Relaxed surfaces of HgTiO3 (R-3c)

Miller indices refer to the conventional cell with roughly a = 5.4 Å, c = 13.8 Å. A slab's termination, or an adsorbate's site, needn't be the most stable one. Unless it was free, the lattice is the bulk crystal's, which may come from another functional.

A (11-23) slab (10 Hg, 30 O and 10 Ti atoms), relaxed in r2SCAN+rVV10 with the first 20 atoms held:
50
Lattice="5.4881 0 0 2.6301 8.9269 0 0 0 26.0589" pbc="T T F"
Ti 2.744 7.276 11.007
Hg 2.801 4.026 11.585
O 5.545 4.431 11.778
O 6.641 8.149 11.778
O 3.897 8.554 11.971
Ti 2.858 0.775 12.163
O 4.449 1.923 12.355
O 1.705 2.328 12.547
O 2.801 6.046 12.547
Hg 5.545 6.451 12.74
Ti 5.602 3.2 13.318
Hg 2.801 8.877 13.895
O 2.915 0.355 14.088
O 4.01 4.073 14.088
O 6.754 4.478 14.281
Ti 2.858 5.626 14.473
O 4.449 6.774 14.665
O 5.659 1.97 14.858
O 7.193 7.179 14.858
Hg 2.915 2.375 15.051
O 2.447 7.893 6.731
Hg 3.804 6.562 7.317
Ti 5.506 0.474 7.742
O 4.228 1.775 7.732
O 1.669 1.123 7.782
O 5.268 5.387 7.932
Ti 2.833 2.35 8.821
O 1.215 3.377 9.323
Hg 5.658 8.004 9.365
O 7.956 8.68 9.464
O 3.896 3.681 9.668
Ti 5.592 4.886 9.658
O 7.039 6.076 10.053
O 2.838 1.187 10.232
O 4.291 6.531 10.194
Hg 5.605 1.807 10.492
Ti 5.574 7.945 15.543
O 1.367 0.013 16.128
O 2.857 5.41 16.553
Ti 5.741 1.417 16.683
O 4.09 0.519 16.756
O 1.851 2.542 17.073
Hg 5.634 4.973 17.086
O 5.821 6.985 17.2
O 4.79 3.106 17.364
Ti 3.028 3.864 17.689
Hg 2.85 7.242 17.683
Hg 2.666 0.352 18.342
O 0.597 0.187 18.607
O 2.685 4.38 19.212

A (10-11) slab (6 Hg, 18 O and 6 Ti atoms), relaxed in r2SCAN+rVV10 with the first 13 atoms held:
30
Lattice="5.373 0 0 -2.6865 4.7856 0 0 0 27.5385" pbc="T T F"
O 1.119 3.84 11.385
O -0.448 1.573 11.752
Hg 2.686 1.573 11.752
O -1.567 4.092 12.119
Ti 0 3.147 12.852
O 1.567 2.202 13.586
O 0.448 4.72 13.953
Hg 2.686 4.72 13.953
O -1.119 2.453 14.32
Ti 2.686 1.508 15.053
O 1.119 0.563 15.787
Hg 0 3.082 16.154
O 2.238 3.082 16.154
O 2.119 0.333 7.274
Hg -2.42 4.315 7.322
O 1.552 2.867 7.664
Ti 2.603 1.472 8.621
O 4.261 0.705 9.12
Hg -0.002 3.162 9.119
O 3.311 3.205 9.652
O 1.504 0.988 9.939
Ti 2.582 4.731 10.702
O 3.875 0.843 16.544
Ti 2.545 4.637 17.246
O -1.201 3.535 17.914
O 0.811 1.309 18.406
O 1.46 4.092 18.831
Ti 0.039 2.89 19.045
Hg 2.733 1.547 19.246
O -1.066 2.327 20.347
